Relaxed surfaces of Li4Nb2O5 (Cmmm)

Miller indices refer to the conventional cell with roughly a = 4.2 Å, b = 12.7 Å, c = 4.2 Å. A slab's termination, or an adsorbate's site, needn't be the most stable one. Unless it was free, the lattice is the bulk crystal's, which may come from another functional.

A (010) slab (16 Li, 8 Nb and 20 O atoms), relaxed in r2SCAN with the first 14 atoms held:
44
Lattice="4.1948 0 0 0 8.3192 0 0 0 25.3872" pbc="T T F"
Li 0 0 11.416
Li 0 4.16 11.416
Nb 2.097 2.08 11.481
Nb 2.097 6.239 11.481
O 2.097 0 11.592
O 2.097 4.16 11.592
O 0 2.08 11.758
O 0 6.239 11.758
Li 2.097 0 13.629
Li 0 2.08 13.629
O 2.097 2.08 13.629
Li 2.097 4.16 13.629
Li 0 6.239 13.629
O 2.097 6.239 13.629
Li 2.097 2.08 7.347
Li 2.097 6.239 7.347
Li 0 0 7.435
O 0 2.08 7.416
Li 0 4.16 7.435
O 0 6.239 7.416
O 2.097 2.08 9.262
O 2.097 6.239 9.262
O 0 0 9.433
O 0 4.16 9.433
Nb 0 2.08 9.496
Nb 0 6.239 9.496
Li 2.097 0 9.608
Li 2.097 4.16 9.608
O 0 2.08 15.503
O 0 6.239 15.503
O 2.097 0 15.659
O 2.097 4.16 15.659
Li 0 0 15.838
Nb 2.097 2.08 15.781
Li 0 4.16 15.838
Nb 2.097 6.239 15.781
Nb 0 2.08 17.617
Nb 0 6.239 17.617
O 0 0 17.777
O 0 4.16 17.777
Li 2.097 0 17.897
Li 2.097 4.16 17.897
O 2.097 2.08 18.004
O 2.097 6.239 18.004

A (100) slab (40 Li, 20 Nb and 50 O atoms), relaxed in r2SCAN with the first 22 atoms held:
110
Lattice="8.3192 0 0 0 12.479 0 0 0 23.1697" pbc="T T F"
Li 2.08 0 11.585
Li 6.239 0 11.585
O 2.08 1.872 11.585
O 6.239 1.872 11.585
Li 0 2.213 11.585
Li 4.16 2.213 11.585
Nb 2.08 4.091 11.585
Nb 6.239 4.091 11.585
O 0 4.202 11.585
O 4.16 4.202 11.585
Li 0 6.239 11.585
O 2.08 6.239 11.585
Li 4.16 6.239 11.585
O 6.239 6.239 11.585
O 0 8.277 11.585
O 4.16 8.277 11.585
Nb 2.08 8.388 11.585
Nb 6.239 8.388 11.585
Li 0 10.266 11.585
Li 4.16 10.266 11.585
O 2.08 10.607 11.585
O 6.239 10.607 11.585
O 2.08 1.968 7.23
O 6.239 1.968 7.23
Li 0 6.239 7.168
Li 4.16 6.239 7.168
O 2.08 10.511 7.23
O 6.239 10.511 7.23
Li 2.08 0 7.386
Li 6.239 0 7.386
Li 0 2.235 7.383
Li 4.16 2.235 7.383
O 0 4.171 7.387
O 4.16 4.171 7.387
O 0 8.308 7.387
O 4.16 8.308 7.387
Li 0 10.244 7.383
Li 4.16 10.244 7.383
O 2.08 6.239 7.523
O 6.239 6.239 7.523
Nb 2.08 4.043 7.582
Nb 6.239 4.043 7.582
Nb 2.08 8.436 7.582
Nb 6.239 8.436 7.582
O 2.08 0 9.323
O 6.239 0 9.323
Nb 2.08 2.134 9.356
Nb 6.239 2.134 9.356
Nb 2.08 10.345 9.356
Nb 6.239 10.345 9.356
Li 0 0 9.474
Li 4.16 0 9.474
O 0 1.994 9.48
O 4.16 1.994 9.48
Li 0 3.963 9.49
Li 4.16 3.963 9.49
Li 2.08 6.239 9.478
Li 6.239 6.239 9.478
Li 0 8.516 9.49
Li 4.16 8.516 9.49
O 0 10.485 9.48
O 4.16 10.485 9.48
O 2.08 4.349 9.565
O 6.239 4.349 9.565
O 2.08 8.13 9.565
O 6.239 8.13 9.565
O 2.08 4.349 13.605
O 6.239 4.349 13.605
O 2.08 8.13 13.605
O 6.239 8.13 13.605
Li 0 0 13.696
Li 4.16 0 13.696
O 0 1.994 13.69
O 4.16 1.994 13.69
Li 0 3.963 13.68
Li 4.16 3.963 13.68
Li 2.08 6.239 13.691
Li 6.239 6.239 13.691
Li 0 8.516 13.68
Li 4.16 8.516 13.68
O 0 10.485 13.69
O 4.16 10.485 13.69
O 2.08 0 13.847
O 6.239 0 13.847
Nb 2.08 2.134 13.814
Nb 6.239 2.134 13.814
Nb 2.08 10.345 13.814
Nb 6.239 10.345 13.814
Nb 2.08 4.043 15.587
Nb 6.239 4.043 15.587
O 2.08 6.239 15.647
O 6.239 6.239 15.647
Nb 2.08 8.436 15.587
Nb 6.239 8.436 15.587
Li 2.08 0 15.784
Li 6.239 0 15.784
Li 0 2.235 15.787
Li 4.16 2.235 15.787
O 0 4.171 15.783
O 4.16 4.171 15.783
O 0 8.308 15.783
O 4.16 8.308 15.783
Li 0 10.244 15.787
Li 4.16 10.244 15.787
O 2.08 1.968 15.94
O 6.239 1.968 15.94
O 2.08 10.511 15.94
O 6.239 10.511 15.94
Li 0 6.239 16.002
Li 4.16 6.239 16.002

A (001) slab (24 Li, 12 Nb and 30 O atoms), relaxed in r2SCAN with the first 22 atoms held:
66
Lattice="4.1948 0 0 0 12.479 0 0 0 25.179" pbc="T T F"
O 0 0 11.55
Li 2.097 0 11.55
O 2.097 1.872 11.55
Nb 0 2.149 11.55
Nb 2.097 4.091 11.55
O 0 4.368 11.55
Li 0 6.239 11.55
O 2.097 6.239 11.55
O 0 8.111 11.55
Nb 2.097 8.388 11.55
Nb 0 10.33 11.55
O 2.097 10.607 11.55
Li 0 0 13.629
O 0 2.038 13.629
Li 2.097 2.213 13.629
Li 0 4.026 13.629
O 2.097 4.202 13.629
Li 2.097 6.239 13.629
O 2.097 8.277 13.629
Li 0 8.453 13.629
Li 2.097 10.266 13.629
O 0 10.441 13.629
Li 2.097 0 7.055
Li 0 6.239 7.055
O 0 0 7.288
O 2.097 6.239 7.288
Nb 0 2.129 7.422
Nb 2.097 4.111 7.422
Nb 2.097 8.368 7.422
Nb 0 10.35 7.422
O 2.097 1.878 7.553
O 0 4.361 7.553
O 0 8.118 7.553
O 2.097 10.601 7.553
Li 0 0 9.398
Li 2.097 6.239 9.398
O 0 2.059 9.463
Li 2.097 2.187 9.474
Li 0 4.053 9.474
O 2.097 4.18 9.463
O 2.097 8.299 9.463
Li 0 8.426 9.474
Li 2.097 10.292 9.474
O 0 10.42 9.463
O 0 0 15.639
O 2.097 6.239 15.639
Li 2.097 0 15.704
O 2.097 1.891 15.687
Nb 0 2.14 15.733
Nb 2.097 4.099 15.733
O 0 4.348 15.687
Li 0 6.239 15.704
O 0 8.131 15.687
Nb 2.097 8.38 15.733
Nb 0 10.339 15.733
O 2.097 10.588 15.687
Li 0 0 17.623
Li 2.097 6.239 17.623
O 0 1.941 17.749
O 2.097 4.299 17.749
O 2.097 8.18 17.749
O 0 10.538 17.749
Li 2.097 2.351 17.897
Li 0 3.888 17.897
Li 0 8.591 17.897
Li 2.097 10.128 17.897

A (110) slab (24 Li, 12 Nb and 30 O atoms, net moment 4 μB), relaxed in r2SCAN:
66
Lattice="7.7867 0 0 -3.3426 7.0328 0 0 0 26.7086" pbc="T T F"
Li 1.858 1.286 7.259
O 3.37 0.331 7.755
Li 4.709 2.07 8.047
Li -0.969 5.407 8.047
O 5.749 3.748 8.085
Nb -0.427 2.73 8.559
O 6.179 0.97 8.716
O 0.655 4.552 8.716
Nb 1.53 6.414 8.865
O 1.22 1.689 9.031
Li 2.382 3.66 9.156
Li 4.383 6.827 9.156
O 3.302 5.294 9.62
Nb 2.914 0.619 9.786
O 3.897 2.474 9.943
O -1.682 5.967 9.943
Nb 5.07 4.177 10.171
Li 5.437 1.445 10.618
O -0.853 2.999 10.617
Li -0.092 5.018 10.618
O 1.211 6.616 10.882
Li 0.624 2.066 11.303
Li 2.773 5.629 11.465
O 2.144 1.106 11.795
Li 3.484 2.747 12.046
Li -2.106 6.223 12.046
O 4.305 4.66 12.132
Nb -1.659 3.509 12.452
O 5.04 1.738 12.696
O -0.527 5.251 12.696
Nb 3.759 0.085 12.86
O 0.04 2.435 13.176
Li 6.657 0.714 13.354
Li 1.092 4.23 13.354
O 2.144 6.026 13.533
Nb 1.768 1.343 13.848
O 2.711 3.21 14.012
O -2.856 6.722 14.012
Nb 3.844 4.952 14.257
O 5.666 3.801 14.577
Li 4.29 2.237 14.662
Li -1.3 5.714 14.662
O 3.383 0.322 14.913
Li -0.588 2.832 15.243
Li 1.56 6.395 15.405
O 0.974 1.845 15.827
Li 2.276 3.443 16.091
O 3.037 5.461 16.092
Li -3.253 7.015 16.091
Nb 4.901 4.284 16.537
O 3.866 2.494 16.766
O -1.713 5.987 16.766
Nb 2.613 0.809 16.923
O -1.118 3.167 17.089
Li 5.588 1.634 17.552
Li -0.197 4.801 17.552
O 0.964 6.772 17.678
Nb 0.654 2.047 17.843
O 7.135 0.458 17.992
O 1.529 3.909 17.992
Nb 2.612 5.73 18.15
O 4.222 4.713 18.624
Li 3.153 3.054 18.661
Li -2.525 6.391 18.661
O 2.157 1.098 18.953
Li 3.669 0.142 19.45
